Relaxed point defects in Sn2ZrN4 (Imma)

Each is one defect in a periodic cell, named by the atoms that it adds and removes. Nearby atoms may have rearranged, and its site needn't be the most stable one. Unless it was free, the lattice is the bulk crystal's, which may come from another functional.

One N vacancy (N47Sn24Zr12, charge +3), loosely relaxed in r2SCAN+rVV10:
83
Lattice="3.2056 -9.6189 -4.5382 -3.2056 -9.6189 4.5382 -6.4111 0 -9.0764" pbc="T T T"
Zr -4.807 -11.238 -11.32
N -3.219 -9.726 -11.294
Zr -4.807 -4.788 -11.32
Sn -3.196 -12.818 -9.069
N -4.712 -11.226 -9.121
N -1.734 -11.194 -9.118
Sn -3.266 -9.637 -9.081
N -1.742 -8.014 -9.073
Sn -3.266 -6.389 -9.08
N -4.712 -4.8 -9.12
N -4.694 -14.4 -9.015
N -4.708 -8.013 -9.005
Sn -6.412 -17.631 -7.905
Sn -6.412 -11.227 -7.9
Sn -6.413 -4.801 -7.898
Zr -1.559 -8.013 -7.051
N -3.188 -15.921 -6.87
N -6.423 -15.917 -6.754
Zr -4.823 -14.426 -6.804
Zr -1.638 -14.349 -6.793
N -3.223 -12.918 -6.836
N -6.396 -9.505 -6.752
N -3.152 -9.471 -6.816
Zr -7.966 -8.014 -6.816
Zr -4.768 -8.013 -6.776
N -3.153 -6.555 -6.816
N -6.396 -6.524 -6.752
N -3.223 -3.107 -6.835
Zr -4.826 -1.6 -6.804
N -6.416 -12.939 -6.74
N -0.009 -9.485 -6.724
N -6.417 -3.088 -6.74
Sn -3.247 -17.632 -5.725
Sn -3.206 -11.197 -5.679
Sn -3.207 -4.829 -5.678
N -4.94 -14.45 -4.579
N -1.488 -14.433 -4.574
Sn 0.188 -9.733 -4.602
Sn -6.46 -9.647 -4.556
N -7.924 -8.014 -4.597
N -4.995 -8.014 -4.581
N 1.456 -8.013 -4.624
Sn -6.46 -6.38 -4.555
Sn 0.189 -6.293 -4.601
Sn 0.019 -12.851 -4.533
Sn -6.401 -12.827 -4.53
N 1.556 -11.29 -4.488
N -7.9 -11.246 -4.477
N -4.923 -11.209 -4.469
N -1.445 -11.174 -4.515
N -1.446 -4.853 -4.516
N -4.925 -4.817 -4.47
Sn -3.218 -14.42 -3.378
Sn -3.219 -1.607 -3.377
Sn -3.729 -8.012 -3.019
N -0.001 -9.692 -2.41
N -0.001 -6.331 -2.411
Zr -1.543 -17.632 -2.344
N -0.003 -16.14 -2.301
N -0.005 -12.693 -2.342
Zr -4.84 -11.297 -2.253
Zr -1.607 -11.206 -2.299
N -6.393 -9.726 -2.332
Zr -1.609 -4.82 -2.299
N -0.006 -3.334 -2.342
N -3.215 -16.16 -2.185
N -3.192 -12.706 -2.229
N -3.217 -9.746 -2.187
N -3.218 -6.279 -2.187
N -3.195 -3.321 -2.229
Sn 0.041 -14.396 -1.179
Sn -0.009 -8.011 -1.191
Sn 0.04 -1.633 -1.179
N -1.693 -11.208 -0.07
N -1.694 -4.819 -0.07
Sn -3.186 -12.795 0.004
N -4.693 -11.214 -0.034
Sn -3.181 -9.642 0.031
N -4.708 -8.015 0.01
N -1.727 -8.014 0.042
Sn -3.181 -6.385 0.031
N -1.648 -14.355 0.05
N -3.21 -9.507 2.239

One N vacancy (N47Sn24Zr12, charge -1), loosely relaxed in r2SCAN+rVV10:
83
Lattice="3.2056 -9.6189 -4.5382 -3.2056 -9.6189 4.5382 -6.4111 0 -9.0764" pbc="T T T"
N -3.211 -9.73 -11.265
Sn -3.221 -12.821 -9.071
N -4.708 -11.216 -9.131
N -1.746 -11.218 -9.123
Sn -3.232 -9.621 -9.062
Sn -3.231 -6.405 -9.063
N -4.709 -4.81 -9.131
N -4.714 -14.425 -9.02
N -4.687 -8.014 -8.999
N -1.698 -8.013 -9.027
Sn -6.36 -17.633 -7.891
Sn -6.423 -11.23 -7.916
Sn -6.423 -4.795 -7.915
Zr -1.524 -8.013 -6.927
N -3.233 -15.915 -6.844
Zr -4.816 -14.423 -6.8
N -6.437 -12.944 -6.757
N -3.228 -12.924 -6.845
N -6.397 -9.517 -6.77
N -3.169 -9.485 -6.823
N 0.031 -9.496 -6.818
Zr -7.968 -8.014 -6.817
N -6.397 -6.509 -6.77
N -3.169 -6.54 -6.824
N -6.437 -3.081 -6.756
N -3.227 -3.104 -6.846
Zr -4.813 -1.604 -6.801
N -6.417 -15.917 -6.727
Zr -4.768 -8.013 -6.724
Sn -3.159 -17.632 -5.7
Sn -3.215 -11.212 -5.687
Sn -3.214 -4.815 -5.685
N -4.951 -14.427 -4.584
N -1.488 -14.402 -4.577
Sn 0.014 -9.533 -4.566
N -7.893 -8.013 -4.602
N -5.01 -8.013 -4.584
N 1.623 -8.014 -4.601
Sn 0.015 -6.495 -4.566
Sn -6.427 -12.825 -4.534
Sn -0.005 -12.794 -4.548
N -7.919 -11.221 -4.482
N -4.947 -11.221 -4.482
N -1.489 -11.178 -4.491
N 1.47 -11.181 -4.5
Sn -6.432 -9.616 -4.543
Sn -6.432 -6.411 -4.542
N -4.946 -4.806 -4.481
N -1.488 -4.85 -4.49
Sn -3.214 -14.412 -3.396
Sn -3.138 -8.013 -3.447
Sn -3.213 -1.614 -3.396
Zr -1.538 -17.633 -2.254
N -3.174 -16.15 -2.28
N 0.029 -16.135 -2.329
N -0.009 -12.703 -2.316
Zr -4.812 -11.203 -2.261
Zr -1.63 -11.194 -2.278
Zr 1.578 -11.206 -2.282
N -6.438 -9.729 -2.307
N -0.018 -9.701 -2.333
N -0.018 -6.323 -2.332
Zr -4.811 -4.822 -2.259
Zr -1.634 -4.833 -2.278
Zr 1.58 -4.82 -2.282
N -0.01 -3.326 -2.316
N -3.216 -12.715 -2.228
N -3.238 -9.774 -2.169
N -3.24 -6.254 -2.167
N -3.217 -3.31 -2.228
Sn -0.015 -14.424 -1.17
Sn -0.014 -1.603 -1.172
Sn 0 -8.013 -1.141
N -1.737 -14.465 0.038
Sn -3.21 -12.851 -0.01
N -4.693 -11.243 -0.04
N -1.719 -11.245 -0.044
Sn -3.199 -9.634 0.004
Sn -3.2 -6.393 0.005
N -1.72 -4.78 -0.043
N -4.667 -8.014 0.057
N -1.72 -8.013 0.052
N -3.177 -9.51 2.209

One N vacancy (N47Sn24Zr12, charge +2, atomic moments summing to 0.6 μB), loosely relaxed in r2SCAN+rVV10:
83
Lattice="3.2056 -9.6189 -4.5382 -3.2056 -9.6189 4.5382 -6.4111 0 -9.0764" pbc="T T T"
N -3.202 -9.722 -11.309
N -4.685 -11.204 -9.153
N -4.668 -4.795 -9.156
Sn -3.232 -12.826 -9.077
N -1.725 -11.224 -9.123
Sn -3.201 -9.613 -9.079
Sn -3.204 -6.43 -9.063
N -4.725 -14.418 -8.99
N -4.693 -8.015 -9.032
N -1.716 -8.016 -9.03
Sn -6.412 -11.184 -7.965
Sn -6.413 -17.638 -7.94
Sn -6.426 -4.795 -7.918
N -3.286 -12.964 -6.856
N -3.208 -9.516 -6.856
N -3.205 -6.519 -6.867
N -6.409 -15.91 -6.752
N -3.184 -15.947 -6.838
Zr -4.692 -14.615 -6.79
N -6.413 -9.497 -6.769
N 0.004 -9.494 -6.766
Zr -4.802 -8.026 -6.809
Zr -1.608 -8.028 -6.806
N -6.405 -6.519 -6.78
N -6.409 -3.09 -6.759
N -3.204 -3.097 -6.791
Zr -4.82 -1.585 -6.783
Sn -3.191 -17.676 -5.675
Sn -3.215 -11.237 -5.707
Sn -3.204 -4.836 -5.668
N -4.943 -14.415 -4.619
N -1.487 -14.417 -4.604
N -7.884 -8.01 -4.592
N -4.926 -8.017 -4.594
N -1.487 -8.001 -4.595
N 1.477 -7.993 -4.595
Sn -6.398 -6.409 -4.584
Sn -0.014 -6.399 -4.584
Sn 0.002 -12.818 -4.518
N -7.866 -11.265 -4.504
N -4.951 -11.264 -4.502
N -1.489 -11.222 -4.503
N 1.489 -11.219 -4.504
Sn -6.41 -9.632 -4.547
Sn -0.001 -9.611 -4.549
N -4.942 -4.81 -4.483
N -1.469 -4.801 -4.48
Sn -6.406 -12.871 -4.352
Sn -3.187 -14.411 -3.377
Sn -3.205 -7.999 -3.382
Sn -3.204 -1.576 -3.39
Zr -1.593 -17.63 -2.27
N 0.003 -16.135 -2.331
N -0.001 -12.707 -2.314
Zr -1.605 -11.212 -2.297
Zr 1.601 -11.218 -2.294
N -6.412 -9.738 -2.328
N 0 -9.731 -2.338
N -0.02 -6.324 -2.299
Zr -4.779 -4.757 -2.278
Zr -1.631 -4.755 -2.279
N 0.082 -3.343 -2.314
N -3.209 -16.133 -2.238
N -3.209 -12.707 -2.219
Zr -4.793 -11.197 -2.244
N -3.21 -9.72 -2.231
N -3.205 -6.266 -2.24
Zr 1.487 -4.994 -2.249
N -3.206 -3.3 -2.237
Sn 0 -14.426 -1.166
Sn 0.012 -1.614 -1.167
Sn -0.013 -8.058 -1.141
N -1.724 -11.197 -0.078
N -1.715 -4.797 -0.066
Sn -3.177 -12.818 0.002
N -4.684 -11.219 -0.044
Sn -3.208 -9.608 0.003
N -4.683 -8.01 0.049
N -1.729 -8.01 0.045
Sn -3.204 -6.403 -0.01
N -1.687 -14.41 0.088
N -3.2 -9.507 2.227
Zr -1.613 -8.01 2.266

One Zr vacancy (N48Sn24Zr11, charge -4), loosely relaxed in r2SCAN+rVV10:
83
Lattice="3.2056 -9.6189 -4.5382 -3.2056 -9.6189 4.5382 -6.4111 0 -9.0764" pbc="T T T"
N -3.206 -9.737 -11.33
N -1.747 -8.016 -9.179
Sn -3.222 -12.822 -9.09
N -1.693 -11.256 -9.148
N -4.67 -11.213 -9.141
N -4.67 -4.818 -9.14
N -4.711 -14.426 -9.036
Sn -3.094 -9.596 -8.954
N -4.67 -8.016 -8.992
Sn -3.093 -6.435 -8.951
Sn -6.455 -17.635 -7.943
Sn -6.376 -11.198 -7.898
Sn -6.375 -4.836 -7.896
N -3.2 -15.918 -6.877
N -3.21 -12.97 -6.871
N -3.323 -9.633 -6.854
N -3.324 -6.4 -6.853
N -3.21 -3.063 -6.871
N -6.412 -15.914 -6.79
Zr -4.825 -14.457 -6.823
N -6.411 -12.939 -6.765
N 0.118 -9.634 -6.764
Zr -4.586 -8.016 -6.753
N -6.41 -3.093 -6.765
Zr -4.824 -1.575 -6.823
N -6.423 -9.5 -6.737
N -6.424 -6.533 -6.737
Sn -3.23 -17.634 -5.707
Sn -3.215 -11.257 -5.705
Sn -3.217 -4.777 -5.705
Sn -0.113 -9.598 -4.665
Sn -0.114 -6.434 -4.663
N -4.898 -14.394 -4.609
N -1.479 -14.406 -4.6
Sn -6.427 -12.83 -4.552
Sn -6.409 -9.622 -4.569
N -7.909 -8.016 -4.583
N -4.933 -8.017 -4.562
N 1.462 -8.015 -4.625
Sn -6.409 -6.411 -4.569
Sn 0.015 -12.822 -4.527
N -1.513 -11.257 -4.471
N -7.916 -11.226 -4.499
N -4.932 -11.246 -4.478
N 1.464 -11.214 -4.478
N -4.933 -4.786 -4.477
N -1.515 -4.775 -4.47
N -1.459 -8.016 -4.438
Sn -3.196 -14.394 -3.374
Sn -3.181 -8.015 -3.371
Sn -3.196 -1.638 -3.375
Zr -1.825 -17.634 -2.326
N 0.012 -16.151 -2.341
N -0.001 -12.712 -2.314
Zr -4.81 -11.212 -2.27
Zr -1.588 -11.194 -2.257
Zr 1.602 -11.164 -2.271
N -6.406 -9.731 -2.339
N 0 -9.737 -2.288
N -0.001 -6.295 -2.287
Zr 1.603 -4.87 -2.27
Zr -4.808 -4.82 -2.27
Zr -1.587 -4.837 -2.256
N -0.001 -3.32 -2.315
N -3.088 -16.017 -2.224
N -3.202 -12.681 -2.208
N -3.212 -9.732 -2.202
N -3.211 -6.299 -2.201
N -3.202 -3.351 -2.208
Sn -0.035 -14.454 -1.18
Sn -0.035 -1.579 -1.181
Sn 0.041 -8.016 -1.136
N -4.685 -11.245 -0.063
Sn -3.191 -12.83 0.011
N -1.701 -11.226 -0.042
Sn -3.208 -9.622 0.028
N -4.684 -8.016 0.021
N -1.709 -8.016 0.044
Sn -3.207 -6.41 0.029
N -1.7 -4.805 -0.041
N -1.741 -14.437 0.061
N -3.194 -9.5 2.196
Zr -1.604 -8.016 2.269

One Zr vacancy (N48Sn24Zr11, charge -3, atomic moments summing to 0.7 μB), relaxed in r2SCAN+rVV10:
83
Lattice="3.2056 -9.6189 -4.5382 -3.2056 -9.6189 4.5382 -6.4111 0 -9.0764" pbc="T T T"
N -3.207 -9.736 -11.334
N -1.696 -11.253 -9.155
N -1.739 -8.016 -9.172
Sn -3.218 -12.823 -9.092
N -4.662 -11.205 -9.133
N -4.662 -4.827 -9.133
N -4.706 -14.426 -9.045
Sn -3.094 -9.591 -8.992
N -4.667 -8.017 -8.987
Sn -3.093 -6.441 -8.991
Sn -6.453 -17.633 -7.946
Sn -6.379 -11.198 -7.902
Sn -6.38 -4.836 -7.902
N -3.199 -15.92 -6.883
N -3.208 -12.963 -6.874
N -3.291 -9.633 -6.859
N -3.29 -6.4 -6.858
N -3.209 -3.066 -6.873
N -6.412 -15.911 -6.796
Zr -4.821 -14.453 -6.838
N -6.412 -12.94 -6.77
N 0.085 -9.633 -6.759
Zr -4.589 -8.017 -6.761
N -6.412 -3.095 -6.769
Zr -4.825 -1.579 -6.837
N -6.405 -9.496 -6.743
N -6.405 -6.537 -6.743
Sn -3.229 -17.636 -5.716
Sn -3.206 -11.271 -5.689
Sn -3.205 -4.76 -5.689
N -4.902 -14.398 -4.617
N -1.483 -14.408 -4.596
Sn -6.424 -12.828 -4.554
Sn -6.408 -9.619 -4.57
Sn -0.113 -9.591 -4.626
N -7.909 -8.016 -4.589
N -4.925 -8.016 -4.57
N 1.46 -8.016 -4.631
Sn -6.407 -6.413 -4.571
Sn -0.113 -6.44 -4.626
Sn 0.011 -12.823 -4.525
N -1.51 -11.253 -4.462
N -7.912 -11.226 -4.506
N -4.929 -11.243 -4.483
N 1.456 -11.205 -4.484
N -4.929 -4.789 -4.483
N -1.51 -4.778 -4.462
N -1.467 -8.015 -4.446
Sn -3.206 -14.38 -3.39
Sn -3.182 -8.014 -3.364
Sn -3.206 -1.654 -3.389
Zr -1.823 -17.634 -2.318
N -0.007 -16.155 -2.336
N 0 -12.711 -2.309
Zr -4.807 -11.21 -2.27
Zr 1.604 -11.169 -2.27
N -6.405 -9.733 -2.345
N 0 -9.739 -2.283
N -0.001 -6.295 -2.283
Zr 1.6 -4.863 -2.27
Zr -4.81 -4.821 -2.27
N 0 -3.319 -2.31
N -3.12 -16.018 -2.22
N -3.203 -12.688 -2.205
Zr -1.591 -11.197 -2.242
N -3.213 -9.73 -2.196
N -3.213 -6.299 -2.195
Zr -1.588 -4.834 -2.241
N -3.203 -3.347 -2.205
Sn -0.032 -14.453 -1.177
Sn -0.033 -1.578 -1.176
Sn 0.039 -8.017 -1.133
N -4.689 -11.243 -0.058
Sn -3.193 -12.827 0.013
N -1.705 -11.225 -0.034
Sn -3.21 -9.62 0.03
N -4.693 -8.016 0.029
N -1.709 -8.016 0.049
Sn -3.209 -6.413 0.031
N -1.706 -4.806 -0.034
N -1.749 -14.445 0.054
N -3.213 -9.496 2.203
Zr -1.604 -8.016 2.268

One Sn vacancy (N48Sn23Zr12, charge -3, atomic moments summing to 0.7 μB), loosely relaxed in r2SCAN+rVV10:
83
Lattice="3.2056 -9.6189 -4.5382 -3.2056 -9.6189 4.5382 -6.4111 0 -9.0764" pbc="T T T"
N -3.202 -9.697 -11.45
Zr -4.772 -11.08 -11.154
N -4.842 -11.355 -9.114
N -1.582 -11.345 -9.105
N -4.83 -7.889 -9.051
Sn -3.205 -6.515 -9.133
N -4.708 -4.816 -9.129
N -4.668 -14.429 -9.017
Sn -3.207 -12.719 -9.023
N -1.571 -7.878 -9.043
Sn -6.412 -17.587 -7.967
Sn -6.452 -11.254 -7.889
Sn -6.396 -4.781 -7.873
Zr -1.64 -8.153 -7.003
Zr -4.773 -8.145 -7.003
N -3.188 -15.897 -6.893
N -3.203 -6.574 -6.883
N -3.209 -3.091 -6.864
N -6.42 -15.902 -6.787
Zr -4.808 -14.427 -6.809
N -3.198 -12.95 -6.832
N -6.445 -9.522 -6.758
N 0.034 -9.53 -6.755
Zr -8.003 -7.99 -6.795
N -6.409 -6.523 -6.753
N -6.43 -12.956 -6.724
N -3.211 -9.535 -6.706
N -6.415 -3.041 -6.735
Zr -4.847 -1.469 -6.616
Sn -3.166 -17.599 -5.73
Sn -3.206 -11.264 -5.652
Sn -3.222 -4.834 -5.744
N -4.951 -14.424 -4.601
N -1.484 -14.436 -4.592
N -7.892 -7.993 -4.603
N -4.943 -8.022 -4.629
N -1.469 -8.022 -4.631
N 1.481 -7.992 -4.609
Sn -6.369 -6.396 -4.586
Sn -0.04 -6.406 -4.587
Sn -6.454 -12.838 -4.493
Sn 0.039 -12.827 -4.493
N -7.881 -11.212 -4.451
N -4.932 -11.241 -4.477
N -1.482 -11.241 -4.471
Sn -6.412 -9.617 -4.54
Sn -0.001 -9.616 -4.541
N -4.91 -4.799 -4.489
N -1.514 -4.789 -4.494
N 1.468 -11.21 -4.449
Sn -3.231 -14.46 -3.394
Sn -3.207 -8.032 -3.446
Sn -3.167 -1.641 -3.353
N -0.018 -6.283 -2.373
Zr -1.609 -17.621 -2.261
N 0 -16.123 -2.31
N 0.003 -12.7 -2.33
Zr -4.82 -11.243 -2.284
Zr -1.6 -11.231 -2.281
N -6.378 -9.713 -2.323
N -0.035 -9.704 -2.326
Zr -4.795 -4.812 -2.292
Zr -1.603 -4.807 -2.271
N -0.008 -3.298 -2.304
N -3.209 -16.151 -2.212
N -3.207 -12.73 -2.232
N -3.208 -9.733 -2.237
N -3.198 -6.315 -2.239
Zr 1.586 -4.802 -2.249
N -3.189 -3.332 -2.169
Sn -0.041 -7.974 -1.189
Sn 0.024 -14.393 -1.149
Sn 0 -1.582 -1.096
N -4.673 -11.22 -0.052
N -1.737 -11.221 -0.054
Sn -3.208 -12.823 -0.007
Sn -3.206 -9.616 -0.002
N -4.675 -8.012 0.049
N -1.739 -8.014 0.048
Sn -3.204 -6.41 0.002
N -1.693 -4.825 -0.048
N -1.723 -14.416 0.05
N -3.204 -9.5 2.233

One interstitial N atom (N49Sn24Zr12, charge +1), loosely relaxed in r2SCAN+rVV10:
85
Lattice="3.2056 -9.6189 -4.5382 -3.2056 -9.6189 4.5382 -6.4111 0 -9.0764" pbc="T T T"
N -3.273 -9.654 -11.346
N -4.673 -11.184 -9.162
N -1.682 -11.201 -9.216
N -4.68 -4.764 -9.183
N -4.675 -14.391 -9.067
Sn -3.163 -12.791 -9.124
Sn -3.2 -9.593 -9.081
Sn -3.199 -6.359 -9.092
N -4.678 -7.987 -9.044
N -1.734 -7.98 -9.037
Sn -6.418 -17.566 -7.974
Sn -6.417 -11.169 -7.994
Sn -6.372 -4.761 -7.918
N -3.388 -2.932 -7.177
N -3.209 -15.884 -6.871
Zr -4.791 -14.414 -6.865
N -6.408 -12.913 -6.899
N -3.191 -12.914 -6.9
N -3.208 -9.509 -6.881
Zr -4.823 -8.018 -6.852
N -3.202 -6.555 -6.888
Zr -4.932 -1.372 -6.937
N -6.392 -15.89 -6.784
Zr -1.603 -14.404 -6.771
N -6.416 -9.486 -6.791
N 0.006 -9.499 -6.773
Zr -1.592 -8.042 -6.82
N -6.397 -6.497 -6.782
N -6.395 -3.028 -6.779
N -2.719 -3.357 -6.212
Sn -3.21 -17.571 -5.691
Sn -3.211 -11.216 -5.724
Sn -3.16 -5.217 -5.38
Sn -6.454 -12.732 -4.816
N -4.955 -14.359 -4.627
N -1.499 -14.405 -4.583
Sn -0.007 -12.801 -4.555
N -7.917 -11.164 -4.565
Sn -6.387 -9.577 -4.574
Sn -0.007 -9.613 -4.553
N -7.89 -7.987 -4.615
N -4.906 -7.985 -4.613
N -1.505 -8.002 -4.598
N 1.481 -8.012 -4.614
Sn -6.425 -6.396 -4.555
N -4.945 -11.213 -4.514
N -1.499 -11.21 -4.506
N 1.478 -11.205 -4.501
Sn 0.033 -6.432 -4.529
N -4.948 -4.833 -4.465
N -1.395 -4.888 -4.387
Sn -3.246 -14.418 -3.39
Sn -3.211 -8.024 -3.359
Sn -3.204 -1.589 -3.401
Zr -1.612 -17.607 -2.304
N -0.003 -16.123 -2.329
N -0.028 -12.694 -2.337
Zr -1.673 -11.215 -2.301
Zr 1.526 -11.235 -2.266
N -0.031 -9.723 -2.332
N -6.442 -9.648 -2.322
N 0.034 -6.304 -2.307
N 0.014 -3.307 -2.335
N -3.226 -16.136 -2.234
N -3.241 -12.705 -2.23
Zr -4.875 -11.156 -2.232
N -3.247 -9.724 -2.221
N -3.201 -6.283 -2.237
Zr -1.583 -4.8 -2.203
N -3.192 -3.31 -2.248
Sn 0.005 -14.407 -1.183
Sn 0.003 -8.01 -1.164
Sn -0.037 -1.573 -1.212
N -1.726 -11.202 -0.089
N -1.71 -14.419 0.016
Sn -3.217 -12.811 -0.007
N -4.655 -11.159 -0.012
Sn -3.194 -9.591 0.002
N -4.691 -7.979 0.039
N -1.723 -7.996 0.032
Sn -3.208 -6.387 0
N -1.713 -4.786 -0.023
Zr -1.606 -14.45 2.204
N -3.203 -9.463 2.208
Zr -1.607 -7.978 2.247

One interstitial N atom (N49Sn24Zr12, charge +3), loosely relaxed in r2SCAN+rVV10:
85
Lattice="3.2056 -9.6189 -4.5382 -3.2056 -9.6189 4.5382 -6.4111 0 -9.0764" pbc="T T T"
N -3.204 -9.707 -11.224
N -1.636 -11.295 -9.166
Sn -3.185 -12.832 -9.073
N -4.663 -11.177 -9.093
N -4.879 -7.567 -9.128
N -5.537 -6.409 -9.073
Sn -2.883 -6.411 -9.077
N -4.72 -14.401 -9.036
Sn -3.019 -9.726 -9.049
N -1.65 -8.083 -9.017
N -4.88 -5.25 -9.022
Sn -6.434 -17.633 -7.891
Sn -6.414 -11.203 -7.91
Sn -6.694 -4.799 -7.736
N -3.212 -3.128 -6.964
Zr -4.782 -14.418 -6.879
N -3.209 -12.924 -6.869
N -3.233 -9.474 -6.932
N -3.194 -6.527 -6.905
Zr -4.824 -1.636 -6.872
N -3.219 -15.92 -6.839
N -6.382 -9.479 -6.778
N -0.013 -9.52 -6.753
Zr -8.021 -8.039 -6.795
N -6.399 -15.911 -6.714
N -6.442 -12.955 -6.713
Zr -4.793 -7.989 -6.673
Zr -1.577 -8.021 -6.74
N -6.445 -6.524 -6.652
N -6.433 -3.066 -6.728
Sn -3.156 -17.663 -5.724
Sn -3.174 -11.201 -5.732
Sn -3.218 -4.802 -5.727
N -4.855 -14.36 -4.616
N -1.498 -14.414 -4.596
Sn -6.226 -12.713 -4.594
Sn 0.019 -9.64 -4.553
N -7.918 -8.025 -4.564
N -4.912 -8.004 -4.579
N -1.517 -8.045 -4.582
N 1.471 -8.012 -4.584
Sn -0.036 -6.411 -4.579
Sn -0.01 -12.813 -4.545
N -7.868 -11.268 -4.52
N -1.487 -11.214 -4.496
N 1.509 -11.229 -4.456
N -4.862 -11.132 -4.495
Sn -6.43 -9.601 -4.533
Sn -6.442 -6.415 -4.499
N -4.93 -4.822 -4.491
N -1.503 -4.799 -4.503
Sn -3.165 -14.409 -3.362
Sn -3.216 -8.022 -3.352
Sn -3.176 -1.618 -3.362
N -0.026 -6.306 -2.423
Zr -1.593 -17.657 -2.262
N -0.007 -16.15 -2.319
N 0.006 -12.706 -2.31
Zr -1.637 -11.259 -2.281
N -6.425 -9.75 -2.34
N -0.025 -9.746 -2.341
Zr -4.792 -4.804 -2.273
Zr -1.607 -4.8 -2.275
N 0.026 -3.356 -2.288
N -3.22 -16.146 -2.242
N -3.224 -12.71 -2.209
Zr -4.817 -11.203 -2.24
Zr 1.563 -11.179 -2.227
N -3.206 -9.735 -2.2
N -3.207 -6.306 -2.208
N -3.203 -3.322 -2.214
Sn -0.285 -8.021 -1.328
Sn -0.014 -14.431 -1.181
Sn -0.001 -1.628 -1.157
N -1.778 -4.81 -0.053
N -1.713 -14.436 0.039
Sn -3.221 -12.821 0.006
N -4.693 -11.232 -0.048
N -1.718 -11.233 -0.046
Sn -3.215 -9.637 0.022
Sn -3.263 -6.415 0.006
N -4.705 -8.037 0.066
N -1.777 -8.018 0.068
Zr -1.588 -14.45 2.133
N -3.209 -9.522 2.239

One interstitial N atom (N49Sn24Zr12, charge -1), loosely relaxed in r2SCAN+rVV10:
85
Lattice="3.2056 -9.6189 -4.5382 -3.2056 -9.6189 4.5382 -6.4111 0 -9.0764" pbc="T T T"
N -3.199 -9.719 -11.291
N -4.628 -11.166 -9.2
N -4.619 -14.493 -9.1
Sn -3.206 -12.838 -9.101
N -1.718 -11.222 -9.107
Sn -3.187 -9.608 -9.072
Sn -3.209 -6.411 -9.115
N -4.697 -8.03 -9.024
N -1.721 -8.018 -9.019
N -4.71 -4.852 -9.042
Sn -6.41 -11.016 -8.168
Sn -6.401 -17.643 -7.929
Sn -6.417 -4.83 -7.888
N -6.417 -12.966 -7.61
N -3.218 -15.908 -6.852
Zr -4.861 -14.361 -6.854
N -3.216 -12.92 -6.872
N -6.41 -15.943 -6.787
Zr -7.957 -14.353 -6.849
Zr -1.627 -14.421 -6.796
N -6.409 -9.519 -6.769
N -3.21 -9.508 -6.846
N -0.002 -9.511 -6.76
Zr -8.015 -7.996 -6.802
Zr -4.802 -7.994 -6.814
Zr -1.607 -8.01 -6.807
N -6.408 -6.553 -6.751
N -3.203 -6.536 -6.826
N -6.397 -3.086 -6.764
Zr -4.816 -1.546 -6.777
N -3.203 -3.073 -6.697
N -6.402 -13.166 -6.226
Sn -3.214 -17.605 -5.697
Sn -3.242 -11.224 -5.693
Sn -3.203 -4.843 -5.638
N -1.483 -14.427 -4.574
Sn -6.409 -9.667 -4.564
Sn 0.001 -9.627 -4.557
N -7.889 -8.058 -4.603
N -4.929 -8.037 -4.591
N -1.486 -8.024 -4.58
N 1.494 -8.045 -4.595
N -4.907 -14.471 -4.502
Sn 0 -12.834 -4.537
N -1.495 -11.225 -4.506
N 1.495 -11.227 -4.509
Sn -6.402 -6.449 -4.512
Sn -0.003 -6.435 -4.52
N -4.918 -4.822 -4.461
N -1.491 -4.816 -4.46
N -7.901 -11.227 -4.428
N -4.918 -11.225 -4.426
Sn -6.408 -12.917 -4.244
Sn -3.212 -8.006 -3.379
Sn -3.206 -1.613 -3.364
Sn -3.2 -14.451 -3.348
Zr -1.6 -17.634 -2.258
N 0.001 -16.144 -2.316
N 0 -12.702 -2.289
Zr -1.61 -11.219 -2.312
Zr 1.616 -11.22 -2.313
N -6.411 -9.711 -2.308
N 0.001 -9.731 -2.321
N 0.016 -6.282 -2.322
Zr -1.582 -4.802 -2.26
N 0.012 -3.3 -2.334
N -3.207 -16.176 -2.207
N -3.219 -12.703 -2.225
Zr -4.799 -11.161 -2.235
N -3.211 -9.705 -2.217
N -3.206 -6.293 -2.217
N -3.206 -3.324 -2.204
Sn 0.009 -7.987 -1.185
Sn 0.04 -1.603 -1.156
Sn 0.004 -14.431 -1.126
N -1.781 -11.157 -0.128
N -1.788 -14.483 -0.026
Sn -3.204 -12.83 -0.022
N -4.691 -11.214 -0.03
Sn -3.222 -9.596 0
N -1.708 -8.012 0.048
Sn -3.203 -6.409 -0.002
N -1.72 -4.808 -0.039
N -4.699 -8.002 0.055
N -3.198 -9.508 2.221
